Relaxed crystal structures

CsLa3Sb2Te2 (P63/mmc), relaxed in r2SCAN+rVV10:
{"group": "P6_3/mmc", "cell": {"a": 4.662, "c": 32.877}, "sites": [["La", "2a", 0, 0, 0], ["Sb", "4f", "1/3", "2/3", 0.0569], ["La", "4f", "2/3", "1/3", 0.1145], ["Te", "4e", 0, 0, 0.1685], ["Cs", "2c", "1/3", "2/3", 0.25]]}

CsTi3Bi2Sb3 (P63/mmc), relaxed in r2SCAN+rVV10:
{"group": "P6_3/mmc", "cell": {"a": 5.672, "c": 18.876}, "sites": [["Cs", "2a", 0, 0, 0], ["Sb", "2b", 0, 0, 0.25], ["Ti", "6h", 0.4993, -0.0014, 0.25], ["Sb", "4f", "1/3", "2/3", 0.1255], ["Bi", "4f", "2/3", "1/3", 0.1203]]}

CsHf3Bi2Sb3 (P63/mmc), relaxed in r2SCAN+rVV10:
{"group": "P6_3/mmc", "cell": {"a": 5.971, "c": 18.405}, "sites": [["Cs", "2a", 0, 0, 0], ["Sb", "2b", 0, 0, 0.25], ["Hf", "6h", 0.4997, -0.0006, 0.25], ["Sb", "4f", "1/3", "2/3", 0.1176], ["Bi", "4f", "2/3", "1/3", 0.1122]]}

CsNb3Bi2Sb3 (P63/mmc), relaxed in r2SCAN+rVV10:
{"group": "P6_3/mmc", "cell": {"a": 5.78, "c": 18.629}, "sites": [["Cs", "2a", 0, 0, 0], ["Sb", "2b", 0, 0, 0.25], ["Nb", "6h", 0.5003, 0.0006, 0.25], ["Sb", "4f", "1/3", "2/3", 0.1229], ["Bi", "4f", "2/3", "1/3", 0.1173]]}
